Relaxed structures: P63/mmc Re(0001) on P-3m1 Pr2O2S(0001)

9 cells of Re(0001) on 4 of Pr2O2S(0001), with [2-1-10] along [11-20]; the film is strained by −3.1% and −3.1% in the plane and +1.7% along its normal. The learned potential PET-MAD placed the film on the substrate, for up to three pairs of terminations. DFT then relaxed up to 6 Å on each side of the interface, with the rest of the substrate held and the rest of the film rigid, and the same atoms of each slab alone.

The interface (O24Pr24Re54S12), relaxed in r2SCAN+rVV10:
114
Lattice="7.9938 0 0 -3.9969 6.9228 0 0 0 46.08" pbc="T T F"
O -0.005 2.304 6.638
O 3.992 2.304 6.638
O -2.003 5.766 6.638
O 1.994 5.766 6.638
Pr 1.993 1.151 7.223
Pr 5.99 1.151 7.223
Pr -0.006 4.613 7.223
Pr 3.991 4.613 7.223
S 3.992 0.001 9.205
S 7.989 0.001 9.205
S 1.994 3.462 9.205
S 5.991 3.462 9.205
Pr -0.006 2.305 11.174
Pr 3.991 2.305 11.174
Pr -2.005 5.766 11.174
Pr 1.992 5.766 11.174
O 1.998 1.154 11.826
O 5.995 1.154 11.826
O 0 4.615 11.826
O 3.997 4.615 11.826
O 0 2.308 13.599
O 3.997 2.308 13.599
O -1.999 5.769 13.599
O 1.998 5.769 13.599
Pr 1.998 1.154 14.222
Pr 5.995 1.154 14.222
Pr 0 4.615 14.222
Pr 3.997 4.615 14.222
S 0 0 16.145
S 3.997 0 16.145
S -1.999 3.461 16.145
S 1.998 3.461 16.145
Pr 0 2.308 18.067
Pr 3.997 2.308 18.067
Pr -1.999 5.769 18.067
Pr 1.998 5.769 18.067
O 1.998 1.154 18.69
O 5.995 1.154 18.69
O 0 4.615 18.69
O 3.997 4.615 18.69
O 0 2.308 20.464
O 3.997 2.308 20.464
O -1.999 5.769 20.464
O 1.998 5.769 20.464
Pr 2.007 1.149 21.097
Pr 5.985 1.149 21.096
Pr -0.001 4.627 21.096
Pr 3.996 4.616 21.083
S 2.039 3.492 22.988
S 5.947 3.49 22.982
S 3.992 6.873 22.988
S 3.996 0 23.107
Pr -0.009 2.314 24.596
Pr 3.988 2.354 25.079
Pr 2.037 5.747 25.089
Pr -2.043 5.754 25.079
O 4 4.614 25.41
O 1.855 1.237 25.473
O 6.117 1.239 25.483
O -0.013 4.468 25.486
Re 1.594 1.387 27.423
Re 6.378 1.385 27.436
Re -0.009 4.168 27.439
Re 3.979 1.543 28.268
Re 5.42 3.794 28.346
Re -1.344 6.17 28.269
Re 1.311 6.168 28.253
Re 2.515 3.774 28.375
Re 3.985 6.317 28.374
Re -0.017 2.316 29.341
Re 1.345 0.041 30.504
Re 6.658 0.029 30.514
Re 2.632 2.274 30.505
Re 5.363 2.271 30.46
Re -1.284 4.604 30.46
Re 1.303 4.603 30.514
Re 3.99 4.618 30.494
Re 0.013 6.916 30.461
Re 2.703 3.819 32.712
Re 5.363 3.825 32.651
Re 4.039 6.133 32.711
Re 1.35 1.527 32.823
Re 4.042 1.522 32.772
Re 6.715 1.542 32.79
Re 0.024 3.797 32.79
Re -1.296 6.122 32.772
Re 1.376 6.127 32.788
Re 0.044 2.281 35.004
Re 2.709 2.281 35.004
Re 5.374 2.281 35.004
Re -1.288 4.589 35.004
Re 1.377 4.589 35.004
Re 4.041 4.589 35.004
Re -2.62 6.897 35.004
Re 0.044 6.897 35.004
Re 2.709 6.897 35.004
Re 1.377 1.512 37.279
Re 4.042 1.512 37.279
Re 6.706 1.512 37.279
Re 0.045 3.82 37.279
Re 2.709 3.82 37.279
Re 5.374 3.82 37.279
Re -1.288 6.127 37.279
Re 1.377 6.127 37.279
Re 4.042 6.127 37.279
Re 0.045 2.28 39.478
Re 2.709 2.28 39.478
Re 5.374 2.28 39.478
Re -1.288 4.588 39.478
Re 1.377 4.588 39.478
Re 4.041 4.588 39.478
Re -2.62 6.896 39.478
Re 0.045 6.896 39.478
Re 2.709 6.896 39.478

The strained slab of P63/mmc Re(0001) alone (Re54), relaxed in r2SCAN+rVV10:
54
Lattice="7.9938 0 0 -3.9969 6.9228 0 0 0 25.6" pbc="T T F"
Re 1.305 1.554 7.23
Re 3.97 1.554 7.23
Re 6.634 1.554 7.23
Re -0.027 3.862 7.231
Re 2.637 3.862 7.23
Re 5.302 3.862 7.231
Re -1.36 6.17 7.23
Re 1.305 6.17 7.23
Re 3.97 6.17 7.231
Re 1.319 0.008 9.38
Re 3.984 0.008 9.38
Re 6.648 0.008 9.38
Re -0.013 2.316 9.38
Re 2.651 2.316 9.38
Re 5.316 2.316 9.38
Re -1.345 4.623 9.38
Re 1.319 4.623 9.38
Re 3.984 4.623 9.38
Re 1.305 1.554 11.709
Re 3.97 1.554 11.709
Re 6.635 1.554 11.71
Re -0.027 3.862 11.709
Re 2.638 3.862 11.71
Re 5.302 3.862 11.709
Re -1.359 6.17 11.71
Re 1.305 6.17 11.709
Re 3.97 6.17 11.709
Re 1.331 0.002 13.93
Re 3.995 0.002 13.93
Re 6.66 0.002 13.93
Re -0.002 2.309 13.93
Re 2.663 2.309 13.93
Re 5.328 2.309 13.93
Re -1.334 4.617 13.93
Re 1.331 4.617 13.93
Re 3.995 4.617 13.93
Re 1.331 1.54 16.205
Re 3.995 1.54 16.205
Re 6.66 1.54 16.205
Re -0.001 3.848 16.205
Re 2.663 3.848 16.205
Re 5.328 3.848 16.205
Re -1.334 6.155 16.205
Re 1.331 6.155 16.205
Re 3.995 6.155 16.205
Re 1.331 0 18.404
Re 3.995 0 18.404
Re 6.66 0 18.404
Re -0.002 2.308 18.404
Re 2.663 2.308 18.404
Re 5.328 2.308 18.404
Re -1.334 4.616 18.404
Re 1.331 4.616 18.404
Re 3.995 4.616 18.404
